Relaxed structures from a DFT study of an adatom of Cu on free-standing monolayer InSe

They can include metastable forms and reference structures, such as a clean host or a free molecule. Learned potentials proposed many of the starting structures, and made any amorphous part.

A slab (CuIn72Se72, net moment 1 μB), relaxed in r2SCAN+rVV10:
145
Lattice="24.0428 0 0 -12.0214 20.8217 0 0 0 21" pbc="T T F"
Se -0.006 2.31 7.822
Se 4.029 2.301 7.809
Se 8.017 2.312 7.82
Se 12.019 2.312 7.819
Se 16.009 2.301 7.805
Se 20.046 2.308 7.816
Se -2.002 5.803 7.811
Se 2.004 5.809 7.808
Se 6.012 5.784 7.82
Se 10.018 5.784 7.818
Se 14.024 5.785 7.816
Se 18.035 5.809 7.805
Se -4.006 9.263 7.823
Se 0.001 9.262 7.825
Se 4.008 9.258 7.821
Se 8.014 9.255 7.818
Se 12.022 9.256 7.818
Se 16.03 9.259 7.818
Se -6.006 12.727 7.821
Se -2.002 12.728 7.823
Se 2.001 12.726 7.821
Se 6.008 12.724 7.82
Se 10.019 12.724 7.819
Se 14.029 12.724 7.82
Se -8.006 16.192 7.824
Se -4.003 16.194 7.823
Se -0.002 16.193 7.823
Se 4.001 16.191 7.824
Se 7.994 16.184 7.807
Se 12.045 16.184 7.808
Se -10 19.656 7.811
Se -6.004 19.662 7.825
Se -2.003 19.662 7.821
Se 1.998 19.661 7.823
Se 5.995 19.654 7.808
Se 10.019 19.675 7.821
In 2.023 3.482 9.032
In 18.017 3.481 9.027
In 10.019 17.332 9.03
In 8.022 0.001 9.098
In 12.016 0 9.097
In -2.004 3.494 9.066
In 6.023 3.475 9.097
In 10.019 3.473 9.096
In 14.014 3.475 9.093
In 4.018 6.949 9.097
In 8.018 6.943 9.094
In 12.019 6.943 9.093
In 16.02 6.949 9.092
In -4.008 6.956 9.096
In 0.002 6.954 9.097
In -6.013 10.417 9.097
In -2.003 10.42 9.1
In 2.007 10.417 9.099
In 6.013 10.411 9.097
In 10.018 10.408 9.094
In 14.024 10.411 9.096
In -8.01 13.876 9.098
In -4.005 13.882 9.101
In 0 13.882 9.101
In 4.005 13.876 9.098
In 8.013 13.87 9.096
In 12.025 13.869 9.096
In -10.005 17.344 9.097
In -6.002 17.348 9.102
In 1.997 17.348 9.1
In 6 17.344 9.096
In -2.002 17.351 9.101
In -11.999 20.81 9.066
In -8.001 20.816 9.098
In 3.996 20.816 9.095
In 7.992 20.81 9.065
In 2.086 3.518 11.815
In 17.955 3.518 11.811
In 10.019 17.26 11.813
In 7.908 20.764 11.85
In 8.024 0.001 11.885
In 12.014 0.001 11.884
In 16.007 0 11.885
In 6.03 3.473 11.887
In 10.019 3.473 11.884
In 14.007 3.474 11.882
In -2.005 3.59 11.851
In 8.02 6.944 11.882
In 12.018 6.944 11.88
In -4.016 6.962 11.885
In 0.009 6.96 11.887
In 4.019 6.955 11.886
In 16.016 6.957 11.881
In -6.015 10.418 11.884
In -2.003 10.42 11.887
In 2.009 10.418 11.885
In 6.014 10.411 11.885
In 10.018 10.406 11.881
In 14.024 10.41 11.884
In -8.009 13.873 11.885
In -4.005 13.882 11.888
In 0 13.882 11.888
In 4.004 13.874 11.885
In 8.009 13.865 11.885
In 12.029 13.864 11.885
In -10.003 17.332 11.887
In -6.002 17.347 11.888
In 1.997 17.348 11.887
In 5.999 17.334 11.886
In -2.002 17.351 11.888
In -11.915 20.762 11.851
In -7.991 20.819 11.888
Se 16.031 2.32 13.15
Se 18.027 5.783 13.15
Cu 22.042 1.16 13.157
Se 0.055 2.345 13.189
Se 4.007 2.318 13.155
Se 8.021 2.312 13.165
Se 12.019 2.312 13.164
Se 19.982 2.343 13.189
Se -2.005 5.822 13.193
Se 2.007 5.781 13.156
Se 6.015 5.786 13.158
Se 10.019 5.785 13.16
Se 14.023 5.785 13.155
Se -4.01 9.263 13.164
Se 0.003 9.262 13.164
Se 4.008 9.26 13.166
Se 8.016 9.254 13.16
Se 12.021 9.254 13.159
Se 16.029 9.259 13.164
Se -6.008 12.725 13.165
Se -2.002 12.727 13.166
Se 2.003 12.726 13.166
Se 6.007 12.723 13.165
Se 10.018 12.722 13.158
Se 14.03 12.721 13.165
Se -8.007 16.187 13.165
Se -4.003 16.193 13.167
Se -0.001 16.194 13.166
Se 4.003 16.189 13.164
Se 8.02 16.195 13.154
Se 12.018 16.193 13.153
Se -9.983 19.644 13.195
Se 5.976 19.646 13.194
Se 10.016 19.606 13.185
Se -6 19.664 13.165
Se -2.002 19.663 13.165
Se 1.996 19.665 13.163

A slab (CuIn72Se72, net moment 1 μB), relaxed in HSE06:
145
Lattice="24.2335 0 0 -12.1167 20.9868 0 0 0 21" pbc="T T F"
Se -0.001 2.442 7.597
Se -10.004 19.769 7.604
Se 2.029 5.853 7.749
Se 9.96 19.742 7.658
Se 4.051 2.341 7.787
Se 8.09 2.334 7.77
Se 12.125 2.332 7.775
Se 16.157 2.33 7.776
Se 20.187 2.298 7.801
Se -2.025 5.84 7.773
Se 6.065 5.84 7.769
Se 10.104 5.834 7.772
Se 14.14 5.831 7.776
Se 18.176 5.823 7.777
Se -4.042 9.328 7.775
Se -0.002 9.334 7.77
Se 4.041 9.333 7.774
Se 8.081 9.335 7.775
Se 12.119 9.331 7.776
Se 16.157 9.329 7.78
Se -6.06 12.823 7.775
Se -2.021 12.825 7.775
Se 2.019 12.827 7.78
Se 6.053 12.827 7.777
Se 10.095 12.828 7.777
Se 14.131 12.831 7.778
Se -8.072 16.314 7.775
Se -4.035 16.319 7.771
Se 0.001 16.322 7.78
Se 4.037 16.322 7.786
Se 8.078 16.323 7.831
Se 12.083 16.335 7.803
Se -6.034 19.818 7.751
Se -2.014 19.821 7.775
Se 2.017 19.816 7.777
Se 6.057 19.821 7.83
In 12.063 20.961 8.589
In 8.082 0 9.023
In 12.12 -0.001 9.03
In 16.138 0.004 9.044
In -2.006 3.489 8.986
In 2.001 3.497 8.992
In 6.082 3.512 9.023
In 10.108 3.502 9.025
In 14.142 3.499 9.031
In 18.171 3.494 9.037
In 0.009 6.999 9.014
In 4.04 7 9.022
In 8.086 7.004 9.024
In 12.122 7 9.028
In 16.159 6.995 9.031
In 20.19 6.999 9.031
In -6.057 10.494 9.033
In -2.022 10.494 9.028
In 2.018 10.494 9.028
In 6.059 10.497 9.03
In 10.101 10.498 9.031
In 14.137 10.497 9.031
In -4.04 13.99 9.028
In -0.003 13.99 9.032
In 4.037 13.991 9.039
In 8.072 13.974 9.045
In 12.111 13.99 9.038
In 16.156 13.986 9.033
In -10.1 17.506 8.989
In -6.051 17.496 9.015
In -2.019 17.488 9.028
In 2.018 17.488 9.039
In -8.086 20.975 8.995
In 6.042 17.48 9.069
In 10.084 17.503 9.102
In 8.082 20.97 9.1
In 1.015 0.585 11.068
In 4.11 0.025 11.819
In 8.092 0.002 11.824
In 12.118 0 11.828
In 16.135 0 11.838
In 2.078 3.546 11.817
In 6.111 3.528 11.819
In 10.116 3.504 11.824
In 14.144 3.5 11.83
In 18.173 3.491 11.835
In 22.216 3.46 11.792
In 0.004 6.995 11.813
In 4.047 7.007 11.823
In 8.092 7.009 11.824
In 12.125 7 11.827
In 16.161 6.996 11.831
In 20.196 6.989 11.829
In -6.057 10.494 11.832
In -2.023 10.491 11.827
In 2.015 10.49 11.827
In 6.058 10.495 11.828
In 10.103 10.499 11.83
In 14.139 10.498 11.831
In -4.043 13.989 11.827
In -0.006 13.987 11.831
In 4.033 13.987 11.839
In 8.068 13.974 11.839
In 12.11 13.993 11.836
In 16.15 13.996 11.83
In -6.057 17.493 11.815
In -2.024 17.487 11.827
In 2.013 17.486 11.839
In 14.106 17.508 11.795
In 6.043 17.479 11.864
In 10.091 17.556 11.918
In 8.133 20.946 11.917
Se -2.007 5.8 13.049
Se 0.011 2.302 13.062
Se 8.1 2.334 13.081
Se 12.125 2.333 13.082
Se 16.154 2.334 13.094
Se 20.206 2.339 13.081
Se 4.086 2.358 13.066
Se 6.071 5.848 13.081
Se 10.105 5.834 13.079
Se 14.14 5.833 13.083
Se 18.178 5.826 13.086
Se 2.027 5.857 13.099
Se -4.038 9.321 13.084
Se -0.005 9.32 13.077
Se 4.038 9.329 13.082
Se 8.083 9.334 13.082
Se 12.121 9.33 13.084
Se 16.157 9.328 13.084
Se -6.063 12.829 13.084
Se -2.027 12.821 13.083
Se 2.009 12.817 13.085
Se 6.047 12.813 13.095
Se 10.099 12.823 13.094
Se 14.135 12.829 13.086
Se -8.096 16.347 13.051
Se -4.047 16.323 13.078
Se -0.012 16.318 13.085
Se 4.017 16.31 13.105
Se 8.061 16.289 13.088
Se 12.129 16.329 13.083
Se -10.118 19.844 13.062
Se -6.03 19.813 13.1
Se -2.018 19.819 13.082
Se 2.003 19.817 13.095
Se 6.02 19.823 13.087
Cu 11.882 20.853 13.293
Se 9.877 19.693 13.403

A slab (CuIn72Se72, net moment 1 μB), relaxed in HSE06:
145
Lattice="24.2335 0 0 -12.1167 20.9868 0 0 0 21" pbc="T T F"
Se -10.042 19.771 7.632
Se 10.025 19.8 7.611
Se 8.064 2.33 7.731
Se 12.11 2.332 7.727
Se 16.156 2.339 7.727
Se -0.02 2.446 7.663
Se 6.051 5.824 7.727
Se 10.089 5.825 7.722
Se 14.13 5.828 7.72
Se 18.171 5.831 7.723
Se -4.036 9.337 7.717
Se 0.001 9.329 7.734
Se 4.036 9.33 7.723
Se 8.071 9.321 7.722
Se 12.113 9.322 7.717
Se 16.156 9.323 7.717
Se -6.053 12.825 7.719
Se -2.014 12.826 7.727
Se 2.021 12.827 7.725
Se 6.058 12.823 7.72
Se 10.097 12.819 7.717
Se 14.142 12.818 7.721
Se -8.07 16.311 7.721
Se -4.033 16.322 7.727
Se 0.003 16.326 7.724
Se 4.036 16.327 7.72
Se 8.054 16.307 7.689
Se 12.136 16.313 7.739
Se -6.054 19.813 7.732
Se -2.023 19.822 7.725
Se 2.014 19.825 7.722
Se 6.051 19.833 7.737
Se 4.011 2.339 7.757
Se 20.216 2.353 7.788
Se -2.026 5.833 7.776
Se 2.014 5.824 7.784
In -0.006 0.044 8.707
In 10.089 17.497 8.912
In 12.111 0 8.98
In 16.142 0.009 8.982
In 1.997 3.49 9.035
In 6.05 3.498 8.992
In 10.087 3.495 8.979
In 14.13 3.499 8.978
In 18.163 3.511 8.995
In -0.006 7.013 9.017
In 4.049 7.008 8.992
In 8.071 6.99 8.979
In 12.109 6.991 8.974
In 16.149 6.994 8.974
In 20.174 7.015 8.985
In -6.059 10.494 8.97
In -2.019 10.496 8.984
In 2.021 10.497 8.984
In 6.056 10.494 8.977
In 10.093 10.486 8.971
In 14.135 10.484 8.97
In -8.072 13.987 8.975
In -4.036 13.989 8.978
In 0.004 13.995 8.979
In 4.041 13.994 8.974
In 8.077 13.991 8.968
In 12.118 13.97 8.977
In -10.089 17.492 8.999
In -6.059 17.476 8.979
In -2.016 17.49 8.979
In 2.021 17.494 8.978
In 6.06 17.487 8.968
In -8.09 20.971 8.964
In -4.04 20.984 8.985
In 8.086 20.98 8.979
In -2.009 3.519 9.067
In 12.14 19.901 11.244
In 10.184 17.413 11.716
In 12.107 -0.001 11.779
In 16.132 0.011 11.778
In 20.172 0.014 11.784
In 1.983 3.465 11.842
In 6.045 3.492 11.791
In 10.086 3.494 11.779
In 14.126 3.499 11.778
In 18.157 3.518 11.792
In -0.005 7.021 11.813
In 4.05 7.015 11.786
In 8.069 6.987 11.778
In 12.107 6.989 11.773
In 16.146 6.993 11.774
In 20.163 7.038 11.779
In -6.06 10.495 11.768
In -2.017 10.501 11.785
In 2.026 10.505 11.784
In 6.061 10.501 11.776
In 10.091 10.479 11.77
In 14.138 10.472 11.769
In 12.128 13.932 11.774
In -8.057 13.959 11.774
In -4.03 13.989 11.778
In 0.01 13.998 11.778
In 4.048 14 11.773
In 8.087 13.996 11.769
In -10.02 17.396 11.815
In -6.041 17.473 11.78
In -2.007 17.49 11.778
In 2.031 17.495 11.778
In 6.078 17.493 11.767
In -8.104 20.963 11.764
In -4.046 20.981 11.783
In -1.985 3.547 11.878
Se 4.034 2.3 13.037
Se 8.069 2.326 13.037
Se 12.108 2.331 13.031
Se 16.142 2.338 13.04
Se 20.18 2.344 13.036
Se 6.055 5.825 13.042
Se 10.091 5.825 13.031
Se 14.126 5.83 13.03
Se 18.161 5.846 13.044
Se 2.037 5.853 13.026
Se 4.047 9.347 13.041
Se 8.073 9.321 13.028
Se 12.113 9.32 13.025
Se 16.157 9.323 13.026
Se -4.048 9.358 13.042
Se -6.042 12.813 13.035
Se -2.009 12.835 13.033
Se 2.032 12.84 13.032
Se 6.069 12.837 13.026
Se 10.092 12.807 13.028
Se 14.154 12.796 13.031
Se -4.018 16.319 13.034
Se 0.014 16.329 13.032
Se 4.058 16.332 13.025
Se 8.113 16.337 13.013
Se 12.149 16.256 13.041
Se -10.101 19.776 13.029
Se -6.071 19.81 13.021
Se -2.025 19.819 13.036
Se 2.008 19.824 13.037
Se 6.033 19.826 13.021
Se -2.066 5.919 13.055
Se 0.006 9.358 13.051
Se -8.008 16.26 13.078
Cu 23.473 0.583 13.234
Se 9.958 19.756 13.172
Se -0.007 2.711 13.389

A slab (CuIn72Se72, charge -1), relaxed in r2SCAN+rVV10:
145
Lattice="24.0428 0 0 -12.0214 20.8217 0 0 0 21" pbc="T T F"
Se 9.765 19.518 7.568
Se 0.005 2.332 7.844
Se -10.001 19.659 7.845
Se 8.014 2.308 7.947
Se 12.018 2.314 7.921
Se 16.019 2.315 7.894
Se 20.036 2.292 7.904
Se -1.999 5.79 7.927
Se 2.01 5.799 7.883
Se 6.007 5.786 7.947
Se 10.015 5.781 7.931
Se 14.024 5.786 7.914
Se 18.037 5.78 7.908
Se -0.005 9.248 7.931
Se 4.003 9.239 7.938
Se 8.014 9.25 7.922
Se -4.011 9.253 7.915
Se 12.024 9.251 7.914
Se 16.029 9.254 7.916
Se -6.013 12.722 7.915
Se -2.011 12.719 7.918
Se 1.991 12.713 7.918
Se 5.989 12.7 7.9
Se 10.015 12.714 7.894
Se 14.024 12.729 7.908
Se 7.975 16.146 7.901
Se -8.006 16.195 7.928
Se -4.014 16.192 7.931
Se -0.016 16.188 7.918
Se 3.974 16.175 7.891
Se 12.004 16.204 7.905
Se -5.994 19.661 7.884
Se -2.018 19.668 7.938
Se 1.972 19.658 7.9
Se 5.95 19.654 7.9
Se 4.009 2.314 8.006
In 11.701 20.638 9.002
In 9.97 17.39 9.13
In 8.025 20.759 9.13
In 12.011 -0.001 9.197
In 15.993 0.002 9.176
In -1.967 3.436 9.155
In 1.956 3.455 9.227
In 6.02 3.475 9.233
In 10.018 3.466 9.207
In 14.03 3.469 9.186
In 18.039 3.453 9.169
In -4.001 6.935 9.191
In 0.028 6.918 9.194
In 3.976 6.917 9.212
In 8.011 6.942 9.207
In 12.023 6.941 9.194
In 16.037 6.936 9.185
In -6.008 10.412 9.192
In -2.009 10.405 9.195
In 1.998 10.403 9.201
In 6.005 10.402 9.197
In 10.02 10.415 9.186
In 14.025 10.419 9.186
In 7.998 13.848 9.176
In -8.016 13.889 9.191
In -4.014 13.878 9.195
In -0.009 13.876 9.193
In 3.999 13.872 9.182
In 12.011 13.895 9.17
In 1.992 17.348 9.182
In 5.982 17.334 9.162
In -10.029 17.4 9.156
In -6.016 17.385 9.195
In -2.013 17.35 9.201
In -8.052 20.787 9.226
In -4.043 20.805 9.212
In 1.253 0.725 11.082
In -1.961 3.424 11.943
In -10.037 17.411 11.945
In 6.012 17.352 11.943
In 10.04 17.467 11.937
In 8.126 20.783 11.937
In 12.039 0 11.979
In 16.031 0.003 11.953
In 6.055 3.496 12.01
In 10.036 3.47 11.99
In 14.043 3.47 11.97
In 18.05 3.455 11.951
In 2.044 3.583 12.029
In -3.991 6.931 11.972
In 0.023 6.937 11.987
In 12.031 6.946 11.977
In 16.043 6.938 11.97
In 4.001 6.954 12.004
In 8.023 6.956 11.99
In -6.005 10.414 11.976
In -2.007 10.411 11.978
In 2.003 10.414 11.984
In 6.019 10.425 11.979
In 10.027 10.426 11.971
In 14.03 10.424 11.97
In -8.014 13.899 11.972
In -4.008 13.877 11.978
In -0.001 13.88 11.978
In 4.011 13.885 11.969
In 8.018 13.881 11.953
In 12.018 13.903 11.951
In -2 17.349 11.984
In -6.002 17.372 11.988
In 2.009 17.352 11.969
In -7.897 20.799 12.027
In -4 20.809 12.004
Se 16.043 2.313 13.24
Se 20.052 2.289 13.195
Se -1.992 5.762 13.224
Se 14.036 5.786 13.246
Se 18.042 5.77 13.238
Se 12.029 9.262 13.247
Se 16.03 9.254 13.244
Se 6.015 12.737 13.249
Se 10.025 12.737 13.24
Se 14.018 12.739 13.238
Se -8.027 16.215 13.225
Se 4.012 16.197 13.239
Se 8.032 16.2 13.174
Se 12.008 16.221 13.196
Se 2.017 19.662 13.248
Se 6.025 19.677 13.174
Cu 11.884 20.742 13.151
Se 0.012 2.315 13.28
Se 4.054 2.34 13.257
Se 8.049 2.31 13.278
Se 12.046 2.315 13.256
Se 6.025 5.816 13.278
Se 10.031 5.791 13.259
Se -4.008 9.249 13.253
Se -0.006 9.264 13.254
Se 4.019 9.28 13.26
Se 8.028 9.274 13.256
Se -6.015 12.726 13.253
Se -2.004 12.724 13.255
Se 2.007 12.732 13.251
Se -4.001 16.184 13.254
Se 0.009 16.193 13.251
Se -10.01 19.675 13.281
Se -1.975 19.662 13.26
Se 2.014 5.881 13.369
Se -5.922 19.625 13.369
Se 9.895 19.594 13.432

A slab (CuIn72Se72, charge -1), relaxed in r2SCAN+rVV10:
145
Lattice="24.0428 0 0 -12.0214 20.8217 0 0 0 21" pbc="T T F"
Se 9.891 12.657 7.289
Se 14.141 12.654 7.37
Se 12 2.284 7.537
Se 16.026 2.287 7.538
Se 9.996 5.75 7.507
Se 14.023 5.748 7.487
Se 18.062 5.74 7.504
Se 5.997 5.765 7.542
Se -3.978 9.242 7.523
Se 4.001 9.249 7.535
Se 7.993 9.224 7.494
Se 12.018 9.232 7.471
Se 16.082 9.194 7.466
Se 5.996 12.743 7.534
Se 7.987 2.275 7.57
Se 20.057 2.274 7.561
Se -1.982 5.766 7.551
Se 2.006 5.761 7.579
Se 0.013 9.25 7.555
Se -6.001 12.72 7.555
Se -2.001 12.729 7.564
Se 2.006 12.737 7.561
Se -4.057 16.194 7.611
Se -0.027 16.198 7.581
Se 4.01 16.209 7.574
Se -2.047 19.648 7.59
Se 1.986 19.655 7.567
Se 6.02 19.661 7.58
Se 0.001 2.264 7.679
Se 3.982 2.269 7.668
Se 11.993 16.118 7.66
Se -8.102 16.188 7.678
Se 8.075 16.255 7.681
Se -10.064 19.64 7.706
Se -6.073 19.643 7.656
Se 10.069 19.598 7.811
In 11.986 13.611 8.635
In 12.015 6.924 8.748
In 10.008 10.442 8.714
In 14.062 10.386 8.701
In 18.042 3.44 8.804
In 9.999 3.452 8.811
In 14.012 3.452 8.791
In -4.001 6.927 8.794
In 0.007 6.937 8.839
In 4.012 6.942 8.828
In 8.011 6.934 8.794
In 16.042 6.897 8.754
In -1.996 10.407 8.823
In 2.015 10.417 8.824
In 6.02 10.415 8.784
In 18.04 10.388 8.783
In 0 13.879 8.845
In 4.015 13.89 8.838
In 8.061 13.854 8.773
In 1.992 17.344 8.847
In -0.026 20.805 8.837
In 4.002 20.807 8.836
In 1.992 3.474 8.916
In 6.009 3.47 8.852
In 22.023 3.467 8.861
In 15.993 13.83 8.852
In -4.018 13.863 8.853
In -6.08 17.314 8.913
In -2.041 17.337 8.87
In 6.01 17.358 8.876
In -4.048 20.8 8.883
In 8.005 20.81 8.899
In -8.067 20.779 8.971
In 10.11 17.253 9.091
In 13.937 17.337 9.06
In -11.993 20.815 9.061
In 12.332 13.788 11.38
In 12.012 6.926 11.529
In 16.04 6.891 11.535
In 14.083 10.313 11.486
In 10.089 10.541 11.506
In 6.044 3.537 11.627
In 10.002 3.462 11.597
In 14.003 3.461 11.575
In 18.016 3.473 11.587
In 21.993 3.537 11.638
In -4.011 6.948 11.578
In 0.011 6.966 11.624
In 4.035 6.98 11.614
In 8.052 7.001 11.577
In -1.988 10.416 11.608
In 2.035 10.432 11.609
In 6.055 10.445 11.568
In 18.054 10.363 11.569
In -3.997 13.861 11.637
In 0.021 13.882 11.628
In 4.052 13.901 11.622
In 8.12 13.917 11.565
In 13.602 16.283 11.636
In 1.978 17.346 11.631
In -0.032 20.809 11.621
In 3.985 20.819 11.622
In 19.985 0.068 11.671
In 2.003 3.523 11.698
In 16.076 13.748 11.655
In -6.139 17.303 11.693
In -2.058 17.333 11.654
In 5.984 17.379 11.654
In -4.052 20.8 11.668
In 3.978 0.011 11.76
In 0.037 0.096 11.854
In 10.073 17.39 11.914
Se 10.027 5.789 12.846
Se 14.014 5.782 12.822
Se 12.028 9.248 12.76
Se 16.062 9.171 12.821
Se 8.098 9.335 12.81
Se 6.094 12.75 12.842
Se 10.213 12.862 12.772
Se 8.014 2.319 12.904
Se 12.009 2.314 12.873
Se 16.004 2.327 12.866
Se 4.065 2.416 12.921
Se 19.992 2.386 12.931
Se 18.031 5.781 12.852
Se -2.018 5.853 12.897
Se 2.031 5.864 12.92
Se 6.061 5.862 12.885
Se -3.988 9.242 12.868
Se 0.027 9.285 12.885
Se 4.057 9.3 12.872
Se 14.108 12.501 12.887
Se -5.94 12.626 12.913
Se -1.974 12.717 12.9
Se 2.042 12.738 12.891
Se -8.088 16.05 12.949
Se -4.059 16.168 12.92
Se -0.026 16.191 12.908
Se 3.978 16.202 12.915
Se 7.94 16.178 12.928
Se -2.022 19.656 12.919
Se 1.977 19.666 12.897
Se 5.969 19.69 12.938
Se -0.062 2.494 12.979
Se -6.027 19.628 12.974
Se 9.935 19.808 13.003
Cu 13.074 18.28 13.377
Se -9.974 20.27 13.43
Se 11.767 16.514 13.711

A slab (CuIn72Se72, charge -1), relaxed in r2SCAN+rVV10:
145
Lattice="24.0428 0 0 -12.0214 20.8217 0 0 0 21" pbc="T T F"
Se 12.148 16.128 7.29
Se 7.9 16.127 7.374
Se 6.013 5.759 7.538
Se 10.039 5.755 7.537
Se 3.978 9.211 7.505
Se 8.016 9.22 7.488
Se 12.043 9.222 7.507
Se 16.043 9.237 7.541
Se -6.005 12.721 7.535
Se 1.975 12.714 7.524
Se 5.958 12.665 7.467
Se 10.022 12.704 7.472
Se 14.046 12.696 7.495
Se -8 16.215 7.535
Se 3.998 2.311 7.58
Se 8.031 2.305 7.567
Se 12.064 2.298 7.589
Se 1.983 5.746 7.561
Se 14.052 5.748 7.568
Se -4.009 9.232 7.577
Se -0.021 9.239 7.55
Se -2.016 12.721 7.556
Se -4.009 16.208 7.56
Se -0.003 16.2 7.564
Se 3.999 16.192 7.556
Se -6.013 19.68 7.574
Se -1.977 19.67 7.581
Se 2.053 19.664 7.609
Se 16.089 2.293 7.653
Se 20.083 2.292 7.699
Se -2.004 5.737 7.676
Se 18.057 5.74 7.666
Se 10.048 19.588 7.658
Se -10.078 19.725 7.683
Se 6.098 19.66 7.675
Se -0.05 2.246 7.811
In 10.056 17.083 8.641
In 10.024 10.396 8.749
In 7.978 13.858 8.702
In 12.032 13.914 8.716
In 6.016 3.457 8.836
In 10.044 3.455 8.836
In 3.998 6.911 8.804
In 8.027 6.923 8.791
In 12.04 6.923 8.811
In -2.01 10.408 8.838
In 1.998 10.399 8.794
In 5.998 10.369 8.755
In 14.029 10.405 8.794
In 18.028 10.413 8.827
In -4.018 13.888 8.824
In -0.007 13.879 8.823
In 4 13.86 8.784
In 16.019 13.886 8.785
In 13.978 17.324 8.775
In -6.018 17.361 8.839
In -2.004 17.35 8.844
In -3.995 20.816 8.846
In 4.009 0.007 8.877
In 2.013 3.46 8.899
In 14.066 3.451 8.88
In -3.995 6.946 8.914
In 0.017 6.939 8.86
In 16.03 6.941 8.85
In 2.014 17.334 8.852
In 6.047 17.303 8.854
In 0.038 20.808 8.868
In 4.075 20.786 8.91
In 18.085 3.428 8.966
In 22.011 3.466 9.057
In 11.929 20.724 9.091
In 8.104 20.81 9.052
In 9.707 17.265 11.386
In 6 10.362 11.536
In 10.028 10.398 11.53
In 7.957 13.784 11.487
In 11.95 14.014 11.508
In 6.032 3.469 11.622
In 10.049 3.459 11.62
In 4.023 6.943 11.588
In 8.037 6.932 11.575
In 12.038 6.933 11.596
In 0.046 7.008 11.638
In 15.996 7.007 11.626
In -2.015 10.436 11.624
In 2.008 10.419 11.578
In 13.988 10.472 11.577
In 18.005 10.451 11.612
In 3.987 13.834 11.57
In -4.038 13.903 11.608
In -0.015 13.886 11.608
In 15.985 13.916 11.568
In 1.993 17.332 11.636
In -6.056 17.372 11.622
In -2.025 17.353 11.628
In 13.919 17.387 11.567
In 8.434 19.76 11.627
In -3.981 20.818 11.631
In 4.034 0.029 11.654
In 2.053 3.539 11.671
In 14.07 3.45 11.666
In -4.006 6.993 11.695
In 5.964 17.22 11.657
In 0.055 20.805 11.652
In 4.133 20.774 11.69
In 18.062 3.478 11.755
In -2.04 3.568 11.849
In 23.988 0.038 11.914
Se 8.026 9.253 12.822
Se 12.014 9.259 12.846
Se 5.978 12.643 12.822
Se 10.012 12.719 12.761
Se 13.942 12.806 12.81
Se -8.097 16.221 12.842
Se 11.826 16.334 12.776
Se 4.048 2.34 12.937
Se 8.041 2.317 12.896
Se 12.041 2.306 12.917
Se 6.035 5.798 12.866
Se 10.031 5.785 12.872
Se 14.025 5.791 12.903
Se 2.046 5.856 12.931
Se 17.976 5.883 12.918
Se -4.034 9.334 12.92
Se 0.014 9.324 12.897
Se 4.008 9.252 12.852
Se 15.98 9.332 12.884
Se 1.985 12.713 12.868
Se -6.06 12.77 12.871
Se -2.03 12.755 12.885
Se 7.931 15.972 12.889
Se 3.935 16.098 12.914
Se -4.046 16.209 12.891
Se -0.03 16.188 12.9
Se 6.085 19.525 12.945
Se -9.942 19.649 12.928
Se 2.055 19.639 12.919
Se -5.981 19.674 12.915
Se -1.977 19.663 12.907
Se 16.045 2.277 12.971
Se 0.08 2.456 13.001
Se -1.942 5.965 12.977
Cu 20.987 0.923 13.376
Se 19.994 2.914 13.423
Se 10.273 19.981 13.71
